Relaxed structures from a DFT study of these cases:
- Si on Zn's site with added H near the interface of amorphous Al2O3 on amorphous InGaZn4O7
- Si on Zn's site near the interface of amorphous Al2O3 on amorphous InGaZn4O7

They can include metastable forms and reference structures, such as a clean host or a free molecule. Learned potentials proposed many of the starting structures, and made any amorphous part.

A periodic cell (Al52Ga11In11O155SiZn43, charge +2), relaxed in HSE06:
273
Lattice="11 0 0 0 11 0 0 0 25.5228" pbc="T T T"
O 2.195 0.307 0.005
Al 3.633 1.341 0.02
Zn 3.587 4.348 0.05
Zn 0.571 1.335 0.164
O 5.527 3.865 0.162
Zn 2.365 6.878 0.205
O 8.58 7.773 0.2
Al 10.704 4.597 0.318
Zn 10.557 7.907 0.413
Zn 5.109 8.656 0.366
Ga 6.663 0.51 0.49
In 7.589 5.854 0.641
O 7.015 9.739 0.586
O 3.211 8.8 0.746
Zn 8.637 2.333 1.381
O 3.027 5.608 1.423
O 6.043 7.217 1.432
O 3.975 1.887 1.677
O 10.446 1.581 1.824
O 7.784 4.021 2.047
O 6.892 1.381 2.1
O 10.881 4.502 2.107
O 0.834 7.626 2.112
In 7.748 8.475 2.131
In 5.746 3.213 2.248
Zn 4.482 6.543 2.365
Zn 1.371 5.749 2.521
Zn 2.343 8.886 2.548
O 8.71 6.64 2.623
Zn 10.665 10.93 2.784
Ga 3.068 0.989 3.009
O 9.518 9.386 3.022
O 1.682 10.708 3.013
Zn 0.357 2.832 3.138
O 4.921 4.905 3.313
Zn 10.458 7.683 3.508
In 8.946 4.839 3.629
O 3.797 7.937 3.6
O 6.955 9.579 3.694
O 4.408 0.043 3.836
Zn 6.344 0.655 3.836
O 2.201 2.463 3.805
O 5.554 2.545 4.371
O 1.968 5.493 4.428
Zn 5.213 9.04 4.402
In 3.471 3.904 4.589
O 10.23 3.449 4.678
Ga 8.651 9.998 4.663
O 10.292 0.174 4.819
Zn 5.798 5.76 4.838
O 0.984 8.448 4.856
Zn 1.123 10.415 5
O 9.96 6.383 5.103
Zn 2.646 7.323 5.066
O 7.606 5.013 5.296
O 7.672 0.43 5.391
O 6.409 7.375 5.636
Zn 4.252 0.574 5.698
In 0.4 4.88 5.719
Zn 9.419 1.541 5.96
Ga 8.18 6.856 5.965
O 8.932 8.688 5.963
O 4.659 4.663 6.078
O 2.394 0.25 6.206
In 6.468 3.253 6.168
O 4.964 9.758 6.206
In 10.837 8.046 6.551
O 1.761 3.622 6.703
O 3.311 7.662 6.859
Zn 6.561 10.793 6.868
O 5.38 1.481 7.048
Zn 1.497 1.7 7.011
O 8.213 2.498 7.173
Zn 5.367 8.102 7.205
O 0.543 6.222 7.436
Zn 2.899 9.597 7.351
O 10.7 1.446 7.633
O 8.65 6.823 7.843
O 0.913 9.282 7.752
Zn 4.673 5.129 7.959
O 6.241 4.036 8.209
Zn 2.279 6.851 8.243
O 6.667 9.607 8.396
Ga 1.95 3.875 8.541
Zn 4.212 1.22 8.586
Zn 9.694 2.824 8.6
O 5.646 6.766 8.643
Zn 0.085 10.787 8.583
Zn 6.96 2.32 8.764
Zn 10.215 5.717 8.848
O 2.544 2.163 8.912
Zn 7.284 5.575 8.864
O 3.844 10.326 8.928
O 3.113 5.151 9.122
In 8.22 8.544 9.095
O 0.364 4.081 9.435
O 8.79 4.457 9.486
O 9.531 10.076 9.662
O 5.69 1.374 9.954
O 2.574 7.665 9.964
O 8.522 1.989 10.107
Zn 5.651 10.236 10.069
O 1.171 0.03 10.244
Zn 4.906 7.284 10.287
O 10.549 7.032 10.393
O 7.92 7.069 10.571
In 2.827 9.697 10.666
Ga 8.544 0.293 10.784
In 2.128 1.751 10.99
Ga 8.34 3.651 11.136
Ga 1.264 7.24 11.144
O 7.241 10.143 11.236
Zn 3.445 5.039 11.288
O 4.708 8.896 11.287
Zn 10.85 10.073 11.324
Ga 5.383 2.447 11.408
O 6.547 3.904 11.389
Zn 0.317 4.446 11.409
O 3.686 3.158 11.506
Si 9.255 6.901 11.469
O 3.462 0.358 11.808
O 9.516 5.292 11.903
O 4.881 6.162 11.925
O 1.153 8.843 11.995
O 0.578 2.661 12.051
O 1.689 5.718 12.091
O 9.673 0.279 12.241
O 9.384 8.167 12.507
O 8.502 2.727 12.849
Zn 6.419 5.353 12.799
Zn 4.69 7.849 13.004
Zn 7.609 9.406 12.963
O 5.661 1.587 13.111
Ga 10.162 1.904 13.075
Al 4.105 0.539 13.413
Zn 0.035 8.51 13.655
O 7.887 6.165 13.765
O 2.951 7.542 13.872
Zn 9.584 5.349 13.966
Ga 7.108 2.454 14.092
Zn 4.293 3.249 14.125
Al 2.003 6.057 14.125
O 6.297 8.294 14.098
O 3.156 1.683 14.233
Zn 1.524 2.722 14.197
O 6.135 4.049 14.332
O 2.715 4.422 14.251
O 0.228 6.675 14.286
O 4.207 9.991 14.325
O 0.187 1.254 14.375
O 10.565 3.796 14.386
O 7.228 10.556 14.559
O 1.2 9.636 14.761
Al 2.821 8.941 14.942
Al 7.491 7.305 15.057
Al 5.767 9.771 15.262
Al 0.353 0.001 15.524
O 7.812 1.867 15.698
O 8.988 7.856 15.838
Al 8.117 0.155 15.932
O 9.713 10.418 15.921
O 4.323 5.672 16.026
O 1.818 5.985 16.028
Al 10.754 3.787 16.119
Al 5.879 4.758 16.079
Al 0.202 6.705 16.113
O 4.572 3.227 16.18
Al 2.961 4.408 16.19
O 1.484 3.247 16.272
O 6.756 6.362 16.306
O 5.345 0.165 16.531
O 10.078 5.431 16.591
O 3.145 8.443 16.576
O 6.345 8.883 16.69
O 7.405 4.128 16.942
O 0.928 0.527 17.01
Al 9.711 8.976 16.961
Al 4.838 1.767 17.134
O 0.317 8.208 17.059
O 9.843 2.865 17.23
Al 3.503 6.463 17.442
Al 1.609 1.98 17.543
Al 7.971 2.504 17.504
Al 8.522 5.348 17.561
O 7.744 0.018 17.685
Al 6.403 7.455 17.833
Al 1.91 8.662 17.84
O 3.28 1.521 17.944
O 3.069 4.708 17.96
Al 6.094 10.244 17.969
O 6.175 2.334 18.197
O 4.999 6.57 18.471
O 7.77 6.587 18.586
O 2.395 7.192 18.614
O 9.475 9.432 18.661
O 2.207 10.045 18.84
O 1.081 2.923 18.928
O 8.79 1.889 19.074
Al 10.191 3.066 19.108
O 9.157 4.563 19.097
O 5.998 8.826 19.078
Al 8.951 0.136 19.238
O 5.096 0.134 19.302
Al 3.332 0.334 19.259
Al 2.51 4.167 19.518
Al 5.748 3.091 19.718
O 3.949 3.091 20.115
O 6.449 4.685 20.055
O 1.133 5.285 20.065
Al 5.188 5.921 20.103
O 0.728 8.413 20.135
Al 10 8.503 20.059
Al 8.183 5.621 20.162
O 10.675 0.253 20.256
Al 2.018 6.952 20.328
Al 1.178 10.145 20.425
O 9.342 6.99 20.467
O 7.761 10.803 20.545
O 3.566 5.565 20.645
Al 5.05 8.634 20.567
Al 6.112 0.337 20.848
O 2.452 0.418 20.791
O 10.525 3.029 20.946
O 3.317 8.325 20.959
O 5.921 2.059 21.14
O 5.859 7.154 21.198
Al 0.558 4.367 21.423
O 9.514 9.184 21.639
O 5.3 9.985 21.648
Al 10.751 1.426 21.666
Al 4.289 2.621 21.851
O 2.171 3.777 22.049
O 8.366 5.551 22.025
O 1.832 6.636 22.13
Al 9.025 7.302 22.186
Al 8.41 10.489 22.22
O 0.95 10.075 22.352
O 9.24 1.125 22.516
Al 3.282 5.334 22.509
Al 2.357 0.319 22.576
Al 2.978 8.074 22.724
O 3.971 1.145 22.774
O 4.718 4.077 22.82
O 1.073 1.613 22.933
O 6.845 0.322 22.986
O 10.782 4.828 22.962
O 7.639 7.922 23.028
Al 5.976 7.221 23.09
O 4.209 6.835 23.165
Al 8.956 4.59 23.338
O 10.428 7.501 23.275
O 7.563 3.384 23.403
Al 10.619 9.315 23.366
Al 5.079 10.566 23.375
Al 7.906 1.661 23.535
O 3.264 9.85 23.477
Al 0.802 6.365 23.629
Al 1.646 3.263 23.761
O 8.968 9.949 23.889
Al 6.049 4.215 24
O 2.299 5.104 24.1
O 5.768 8.876 24.089
O 6.527 5.88 24.228
O 1.924 7.886 24.183
Al 7.715 8.891 24.557
O 3.008 2.723 24.753
Al 2.126 9.566 24.991
O 5.064 0.407 25.081
O 0.395 3.167 25.088
O 9.087 4.759 25.121
O 0.306 9.554 25.076
O 8.031 1.48 25.261
O 0.377 6.16 25.414

A periodic cell (Al52Ga11In11O155SiZn43, charge +1, net moment 1 μB), relaxed in HSE06:
273
Lattice="11 0 0 0 11 0 0 0 25.5228" pbc="T T T"
Al 3.624 1.347 0.004
Zn 3.563 4.375 0.032
Zn 0.559 1.337 0.169
O 5.505 3.868 0.155
O 8.564 7.77 0.184
Al 10.691 4.586 0.321
Zn 2.264 6.95 0.325
Zn 10.523 7.9 0.404
Zn 5.095 8.642 0.37
Ga 6.644 0.501 0.492
O 7.005 9.732 0.584
In 7.58 5.839 0.656
O 3.201 8.832 0.758
Zn 8.62 2.313 1.39
O 3.01 5.608 1.42
O 6.024 7.212 1.427
O 3.964 1.873 1.663
O 10.431 1.557 1.811
O 7.761 3.995 2.04
O 6.873 1.371 2.098
O 10.873 4.478 2.108
O 0.867 7.6 2.087
In 7.742 8.459 2.132
In 5.718 3.202 2.253
Zn 4.476 6.519 2.37
Zn 1.374 5.698 2.556
O 8.684 6.6 2.567
Zn 2.359 8.888 2.582
Zn 10.665 10.908 2.779
Ga 3.069 0.981 3.01
O 9.527 9.35 3.016
O 1.68 10.703 2.999
Zn 0.346 2.798 3.144
O 4.901 4.883 3.321
Zn 10.493 7.671 3.501
In 8.941 4.816 3.615
O 3.804 7.921 3.605
O 6.968 9.569 3.694
O 4.412 0.019 3.817
Zn 6.35 0.64 3.837
O 2.192 2.446 3.799
O 5.526 2.519 4.383
O 1.961 5.477 4.445
Zn 5.223 9.027 4.406
In 3.456 3.879 4.638
O 10.207 3.399 4.683
Ga 8.664 9.988 4.669
O 10.298 0.157 4.804
Zn 5.795 5.752 4.831
O 1.001 8.445 4.835
Zn 1.133 10.418 5.001
O 9.957 6.377 5.055
Zn 2.653 7.298 5.074
O 7.604 4.996 5.279
O 7.684 0.431 5.377
O 6.42 7.373 5.614
Zn 4.276 0.591 5.678
In 0.381 4.851 5.733
Zn 9.44 1.585 5.911
Ga 8.192 6.836 5.938
O 8.938 8.684 5.987
O 4.681 4.663 6.09
O 2.419 0.254 6.188
In 6.473 3.248 6.169
O 4.978 9.764 6.204
In 10.861 8.049 6.542
O 1.816 3.622 6.691
O 3.334 7.66 6.856
Zn 6.581 10.799 6.866
Zn 1.52 1.704 6.996
O 5.399 1.478 7.054
O 8.216 2.486 7.172
Zn 5.38 8.095 7.19
Zn 2.931 9.604 7.333
O 0.562 6.229 7.428
O 10.718 1.458 7.608
O 0.941 9.3 7.73
O 8.656 6.765 7.811
Zn 4.691 5.129 7.967
O 6.25 4.023 8.229
Zn 2.298 6.85 8.239
O 6.686 9.616 8.398
Ga 1.973 3.876 8.538
Zn 4.225 1.218 8.583
Zn 9.697 2.824 8.578
O 5.669 6.768 8.637
Zn 0.096 10.8 8.553
Zn 6.969 2.298 8.759
Zn 10.24 5.697 8.834
O 2.562 2.162 8.919
Zn 7.305 5.555 8.852
O 3.865 10.323 8.928
In 8.255 8.512 8.994
O 3.135 5.149 9.138
O 0.396 4.083 9.45
O 8.812 4.444 9.499
O 9.529 10.061 9.633
O 5.694 1.377 9.961
O 2.581 7.662 9.961
O 8.543 1.974 10.111
Zn 5.664 10.225 10.064
O 1.174 0.027 10.229
Zn 4.955 7.284 10.289
O 10.561 7.037 10.377
O 7.931 7.086 10.54
In 2.835 9.694 10.652
Ga 8.539 0.266 10.757
In 2.132 1.752 10.981
Ga 8.355 3.632 11.139
Ga 1.275 7.228 11.137
Zn 10.845 10.015 11.248
Zn 3.454 5.044 11.269
O 4.711 8.889 11.288
O 7.211 10.188 11.274
Ga 5.387 2.446 11.412
O 6.567 3.89 11.418
Zn 0.317 4.443 11.419
Si 9.262 6.915 11.441
O 3.693 3.163 11.531
O 3.458 0.356 11.807
O 9.518 5.314 11.906
O 4.894 6.16 11.928
O 1.16 8.835 11.984
O 0.571 2.644 12.055
O 1.692 5.719 12.11
O 9.681 0.211 12.217
O 9.383 8.172 12.493
Zn 6.432 5.355 12.802
O 8.533 2.715 12.868
Ga 10.16 1.817 13.013
Zn 4.686 7.85 12.999
Zn 7.612 9.41 12.965
O 5.646 1.602 13.135
Al 4.081 0.556 13.416
Zn 0.04 8.542 13.634
O 7.882 6.175 13.787
O 2.952 7.557 13.88
Zn 9.596 5.396 13.957
Ga 7.116 2.459 14.096
Zn 4.285 3.251 14.106
Al 2.001 6.069 14.124
O 6.287 8.307 14.101
O 3.112 1.7 14.217
Zn 1.486 2.77 14.18
O 6.142 4.053 14.339
O 2.729 4.442 14.263
O 0.241 6.729 14.306
O 4.199 10.014 14.33
O 0.121 1.312 14.416
O 10.652 3.917 14.408
O 7.229 10.561 14.571
O 1.199 9.681 14.742
Al 2.812 8.966 14.935
Al 7.477 7.321 15.066
Al 5.759 9.782 15.261
Al 0.346 0.031 15.525
O 7.806 1.873 15.716
Al 8.112 0.161 15.944
O 8.958 7.887 15.854
O 9.713 10.439 15.936
O 4.328 5.678 16.039
O 1.828 5.995 16.042
Al 10.781 3.841 16.135
Al 5.883 4.767 16.075
Al 0.221 6.728 16.123
O 4.571 3.229 16.174
Al 2.972 4.407 16.189
O 1.497 3.259 16.286
O 6.749 6.374 16.317
O 5.342 0.177 16.535
O 10.091 5.476 16.634
O 3.133 8.473 16.57
O 6.305 8.886 16.693
O 7.409 4.149 16.942
O 0.936 0.537 17.013
Al 9.707 8.993 16.965
Al 4.841 1.777 17.137
O 0.318 8.236 17.057
O 9.85 2.908 17.225
Al 3.49 6.459 17.447
Al 1.615 1.991 17.545
Al 7.98 2.533 17.496
Al 8.523 5.37 17.57
O 7.737 10.991 17.693
Al 6.39 7.461 17.836
Al 1.911 8.682 17.837
O 3.284 1.529 17.951
O 3.07 4.708 17.969
Al 6.081 10.244 17.971
O 6.182 2.345 18.197
O 4.985 6.58 18.479
O 7.756 6.596 18.6
O 2.386 7.205 18.611
O 9.479 9.433 18.67
O 2.206 10.055 18.85
O 1.081 2.926 18.936
O 8.8 1.884 19.047
Al 10.19 3.075 19.102
O 9.141 4.564 19.106
O 5.993 8.831 19.085
Al 8.944 0.133 19.234
O 5.094 0.142 19.308
Al 3.33 0.345 19.268
Al 2.508 4.172 19.529
Al 5.745 3.09 19.72
O 3.948 3.087 20.116
O 6.439 4.685 20.058
O 1.122 5.295 20.061
Al 5.18 5.92 20.104
O 0.726 8.418 20.143
Al 9.999 8.502 20.066
Al 8.171 5.626 20.169
O 10.671 0.257 20.26
Al 2.01 6.961 20.328
Al 1.173 10.151 20.432
O 9.342 6.988 20.472
O 7.76 10.808 20.546
O 3.556 5.561 20.64
Al 5.044 8.629 20.569
O 2.448 0.421 20.799
Al 6.111 0.335 20.857
O 10.511 3.034 20.94
O 3.314 8.32 20.963
O 5.92 2.059 21.142
O 5.857 7.15 21.196
Al 0.544 4.373 21.417
O 9.512 9.185 21.642
O 5.294 9.981 21.647
Al 10.741 1.433 21.664
Al 4.285 2.617 21.852
O 2.16 3.775 22.026
O 8.356 5.554 22.028
O 1.826 6.641 22.129
Al 9.024 7.3 22.192
Al 8.408 10.489 22.222
O 0.943 10.078 22.36
O 9.232 1.129 22.517
Al 3.272 5.329 22.504
Al 2.347 0.321 22.586
Al 2.976 8.062 22.734
O 3.966 1.142 22.774
O 4.71 4.075 22.814
O 1.064 1.62 22.922
O 6.837 0.318 22.977
O 10.769 4.827 22.955
O 7.632 7.928 23.019
Al 5.974 7.213 23.09
O 4.208 6.821 23.154
Al 8.944 4.589 23.341
O 10.431 7.498 23.275
O 7.551 3.381 23.397
Al 10.614 9.312 23.37
Al 5.069 10.556 23.375
Al 7.894 1.66 23.535
O 3.258 9.839 23.469
Al 0.812 6.358 23.641
Al 1.635 3.268 23.752
O 8.962 9.949 23.889
Al 6.037 4.215 24.002
O 2.273 5.091 24.078
O 5.757 8.868 24.088
O 6.529 5.876 24.221
O 1.934 7.868 24.203
Al 7.702 8.892 24.556
O 3.004 2.734 24.739
Al 2.12 9.566 24.987
O 5.052 0.404 25.07
O 0.385 3.164 25.079
O 9.075 4.749 25.119
O 0.3 9.539 25.077
O 8.011 1.473 25.258
O 0.352 6.152 25.413
O 2.18 0.318 25.474

A periodic cell (Al52Ga11HIn11O155SiZn43, charge +1), relaxed in r2SCAN:
274
Lattice="11 0 0 0 11 0 0 0 25.5228" pbc="T T T"
O 2.175 0.313 0.024
Al 3.612 1.352 0.043
Zn 3.55 4.376 0.035
Zn 0.539 1.307 0.202
O 5.496 3.866 0.174
O 8.555 7.766 0.203
Al 10.671 4.567 0.345
Zn 2.273 6.947 0.354
Zn 10.517 7.89 0.384
Zn 5.085 8.653 0.401
Ga 6.642 0.509 0.508
O 7.002 9.739 0.615
In 7.555 5.832 0.656
O 3.202 8.832 0.801
Zn 8.62 2.316 1.414
O 3.001 5.588 1.443
O 6.027 7.211 1.455
O 3.943 1.895 1.699
O 10.418 1.556 1.86
O 6.871 1.382 2.12
O 7.749 3.993 2.054
O 10.842 4.47 2.145
O 0.88 7.598 2.06
In 7.751 8.467 2.155
In 5.685 3.196 2.266
Zn 4.472 6.51 2.369
Zn 1.361 5.697 2.56
O 8.723 6.617 2.595
Zn 2.341 8.899 2.629
Zn 10.692 10.908 2.845
Ga 3.046 0.964 3.032
O 9.53 9.362 3.073
O 1.663 10.697 3.055
Zn 0.356 2.781 3.165
O 4.896 4.883 3.337
Zn 10.496 7.661 3.449
In 8.968 4.801 3.596
O 3.811 7.906 3.602
O 6.973 9.565 3.733
Zn 6.352 0.595 3.815
O 2.176 2.448 3.816
O 4.424 10.975 3.76
O 5.429 2.489 4.417
O 1.954 5.476 4.438
Zn 5.206 9.025 4.4
O 10.229 3.402 4.718
In 3.45 3.866 4.678
Ga 8.667 10.016 4.718
Zn 5.778 5.78 4.827
O 1.011 8.415 4.758
O 10.297 0.179 4.853
O 9.972 6.394 5.041
Zn 2.664 7.284 5.061
O 7.598 4.979 5.238
Zn 1.095 10.385 5.182
O 7.667 0.48 5.361
Zn 4.342 0.677 5.599
O 6.449 7.388 5.587
In 0.398 4.849 5.753
Zn 9.466 1.623 5.934
Ga 8.204 6.802 5.874
O 2.509 0.351 6.124
O 4.683 4.706 6.101
O 8.933 8.738 6.095
In 6.468 3.249 6.175
O 4.967 9.784 6.184
In 10.9 7.995 6.491
O 1.875 3.655 6.683
O 3.335 7.695 6.82
Zn 6.563 10.865 6.857
O 5.392 1.507 7.045
Zn 1.583 1.725 6.996
O 8.235 2.504 7.17
Zn 5.408 8.143 7.203
Zn 3.003 9.66 7.267
O 0.605 6.222 7.418
O 0.904 9.558 7.361
O 10.767 1.562 7.583
O 8.763 6.702 7.678
Zn 4.713 5.149 7.993
O 6.264 4.028 8.207
Zn 2.404 6.818 8.219
O 6.712 9.662 8.336
Zn 0.146 10.887 8.525
Zn 4.249 1.213 8.589
Zn 9.734 2.871 8.597
Ga 2.005 3.882 8.555
O 5.706 6.767 8.553
In 8.434 8.632 8.63
Zn 7.363 5.585 8.697
Zn 7.025 2.344 8.8
O 2.579 2.159 8.894
Zn 10.261 5.727 8.871
O 3.902 10.309 8.895
O 3.155 5.172 9.149
O 0.404 4.104 9.416
O 8.798 4.473 9.441
O 9.563 10.152 9.543
O 2.191 7.779 9.809
O 5.723 1.385 9.928
Zn 5.703 10.2 10.043
O 8.6 2.008 10.111
O 7.856 7.344 10.172
O 1.232 10.992 10.171
O 10.344 7.051 10.389
Zn 5.723 7.244 10.425
In 2.888 9.586 10.621
Ga 8.539 0.281 10.745
In 2.18 1.71 10.99
Ga 1.067 7.23 11.107
Ga 8.397 3.684 11.155
O 4.79 8.77 11.197
Zn 10.88 10.035 11.203
Zn 3.503 5.106 11.255
O 7.173 10.281 11.319
Ga 5.416 2.447 11.398
O 6.596 3.871 11.411
Zn 0.324 4.429 11.416
Si 8.921 6.904 11.417
O 3.71 3.177 11.478
O 3.513 0.273 11.758
O 9.504 5.227 11.847
O 4.999 6.122 11.912
O 0.576 2.615 11.998
O 1.682 5.74 12.05
H 7.587 6.468 12.039
O 1.1 8.82 12.01
O 9.708 0.189 12.184
O 9.237 8.161 12.497
O 8.54 2.676 12.874
Zn 6.534 5.324 12.876
Ga 10.174 1.8 12.992
Zn 4.71 7.787 12.969
Zn 7.623 9.387 12.964
O 5.662 1.565 13.106
Al 4.117 0.518 13.377
Zn 10.934 8.539 13.601
O 2.974 7.529 13.841
Zn 9.67 5.355 13.895
O 3.107 1.68 14.121
Ga 7.119 2.429 14.084
Zn 4.276 3.236 14.07
Al 1.986 6.064 14.081
O 6.315 8.221 14.121
Zn 1.492 2.761 14.162
O 2.736 4.442 14.229
O 7.93 5.907 14.151
O 6.105 3.999 14.335
O 0.225 6.729 14.271
O 4.213 9.977 14.299
O 0.149 1.273 14.379
O 10.724 3.881 14.381
O 7.221 10.519 14.573
O 1.178 9.627 14.724
Al 2.808 8.935 14.896
Al 7.507 7.266 15.139
Al 5.754 9.728 15.256
Al 0.355 10.998 15.499
O 7.797 1.848 15.714
Al 8.108 0.137 15.939
O 8.981 7.871 15.912
O 9.717 10.431 15.94
O 4.344 5.679 16.041
O 1.814 5.99 16.008
Al 10.783 3.832 16.123
Al 5.897 4.758 16.068
Al 0.196 6.728 16.101
O 4.538 3.214 16.16
Al 2.971 4.411 16.168
O 1.508 3.245 16.275
O 6.762 6.368 16.432
O 5.326 0.16 16.527
O 3.15 8.468 16.544
O 10.092 5.456 16.638
O 6.29 8.869 16.717
O 7.405 4.125 16.945
O 0.96 0.501 16.988
Al 9.732 8.998 16.992
Al 4.829 1.768 17.119
O 0.334 8.23 17.063
O 9.864 2.865 17.207
Al 1.608 1.973 17.526
Al 7.982 2.516 17.485
Al 8.483 5.401 17.546
Al 3.509 6.458 17.455
O 7.733 10.975 17.697
Al 1.93 8.683 17.812
Al 6.393 7.468 17.894
O 3.277 1.526 17.952
O 3.064 4.714 17.96
Al 6.067 10.239 17.967
O 6.171 2.324 18.193
O 4.979 6.588 18.521
O 2.397 7.215 18.615
O 7.766 6.61 18.663
O 9.482 9.423 18.697
O 1.079 2.91 18.929
O 2.202 10.045 18.855
O 8.794 1.877 19.054
Al 10.186 3.071 19.087
O 9.136 4.554 19.084
O 6.003 8.843 19.12
Al 8.935 0.124 19.242
O 5.079 0.134 19.31
Al 3.317 0.346 19.267
Al 2.495 4.158 19.51
Al 5.741 3.077 19.715
O 3.937 3.082 20.119
O 6.439 4.668 20.075
O 1.122 5.289 20.063
Al 5.18 5.907 20.133
Al 10.001 8.474 20.083
Al 8.19 5.603 20.179
O 0.726 8.406 20.172
O 10.67 0.251 20.277
Al 2.006 6.961 20.333
Al 1.172 10.139 20.437
O 9.396 6.941 20.514
Al 5.033 8.626 20.59
O 7.753 10.807 20.563
O 3.55 5.561 20.663
Al 6.094 0.324 20.838
O 2.445 0.416 20.811
O 10.502 3.037 20.941
O 3.302 8.326 20.989
O 5.91 2.045 21.148
O 5.845 7.147 21.227
Al 0.537 4.375 21.423
Al 10.729 1.437 21.668
O 9.5 9.169 21.658
O 5.291 9.982 21.669
Al 4.276 2.609 21.855
O 2.146 3.766 22.05
O 8.332 5.542 22.052
O 1.81 6.638 22.151
Al 9.019 7.286 22.218
Al 8.396 10.481 22.236
O 0.948 10.054 22.377
O 9.225 1.126 22.53
Al 3.26 5.325 22.519
Al 2.342 0.312 22.596
O 3.959 1.139 22.793
O 4.699 4.07 22.825
Al 2.955 8.064 22.759
O 1.05 1.604 22.945
O 6.834 0.307 23.031
O 10.761 4.813 22.976
O 7.624 7.921 23.044
Al 5.958 7.213 23.111
O 4.19 6.822 23.186
O 10.418 7.494 23.322
O 7.536 3.368 23.415
Al 8.937 4.569 23.351
Al 10.608 9.314 23.384
Al 5.066 10.566 23.396
O 3.251 9.842 23.509
Al 7.894 1.651 23.561
Al 0.804 6.348 23.668
Al 1.619 3.249 23.77
O 8.959 9.947 23.91
Al 6.023 4.205 24.01
O 2.261 5.083 24.103
O 5.75 8.869 24.121
O 6.508 5.871 24.24
O 1.921 7.864 24.243
Al 7.691 8.895 24.573
O 2.996 2.727 24.756
Al 2.117 9.567 25.029
O 5.042 0.411 25.104
O 0.371 3.139 25.116
O 9.06 4.732 25.137
O 0.291 9.555 25.102
O 8.029 1.471 25.29
O 0.341 6.129 25.442
